Relaxed crystal structures

K2CoCl2F4 (C2/m), relaxed in r2SCAN+U:
{"group": "C2/m", "cell": {"a": 10.155, "b": 6.289, "c": 6.504, "beta": 126.68}, "sites": [["K", "4i", 0.2578, 0, 0.7921], ["Co", "2a", 0, 0, 0], ["Cl", "4i", 0.2719, 0, 0.3159], ["F", "8j", 0.0312, 0.2023, 0.8395]]}

BeCo2OF4 (I41/amd), relaxed in r2SCAN+U:
{"group": "I4_1/amd", "origin": 2, "cell": {"a": 5.583, "c": 11.759}, "sites": [["Co", "8c", 0, 0, 0], ["O", "4a", 0, 0.75, 0.125], ["Be", "4b", 0, 0.25, 0.375], ["F", "16h", 0, 0.5145, 0.6933]]}

CoFe2O2F4 (P42/mnm), relaxed in r2SCAN+U:
{"group": "P4_2/mnm", "cell": {"a": 4.621, "c": 9.414}, "sites": [["Co", "2a", 0, 0, 0], ["Fe", "4e", 0, 0, 0.3524], ["O", "4f", 0.3007, 0.3007, 0], ["F", "8j", 0.3028, 0.3028, 0.3204]]}

CoFe2O2F4 (P42/mnm), relaxed in r2SCAN:
{"group": "P4_2/mnm", "cell": {"a": 4.6, "c": 9.365}, "sites": [["Co", "2a", 0, 0, 0], ["Fe", "4e", 0, 0, 0.3534], ["O", "4f", 0.2976, 0.2976, 0], ["F", "8j", 0.3029, 0.3029, 0.3218]]}

CoFe2O2F4 (P21/c), relaxed in r2SCAN+U:
{"group": "P2_1/n", "cell": {"a": 4.662, "b": 4.73, "c": 9.185, "beta": 90.75}, "sites": [["Co", "2a", 0, 0, 0], ["Fe", "4e", 0.042, 0.0271, 0.3223], ["O", "4e", 0.3016, 0.3217, 0.3329], ["F", "4e", 0.7104, 0.7233, 0.3273], ["F", "4e", 0.306, 0.3179, -0.0006]]}

CoFe2O2F4 (P21), relaxed in r2SCAN+U:
{"group": "P2_1", "cell": {"a": 4.656, "b": 4.701, "c": 9.265, "beta": 89.42}, "sites": [["Fe", "2a", 0.7864, 0.015, 0.7607], ["Fe", "2a", 0.7973, 0.0033, 0.0872], ["Co", "2a", 0.7496, -0.0122, 0.4105], ["O", "2a", 0.0518, 0.3061, 0.7536], ["O", "2a", 0.0533, 0.3121, 0.0815], ["F", "2a", 0.0507, 0.3052, 0.4112], ["F", "2a", 0.4592, 0.7073, 0.7574], ["F", "2a", 0.4506, 0.7079, 0.0819], ["F", "2a", 0.4397, 0.6807, 0.4123]]}
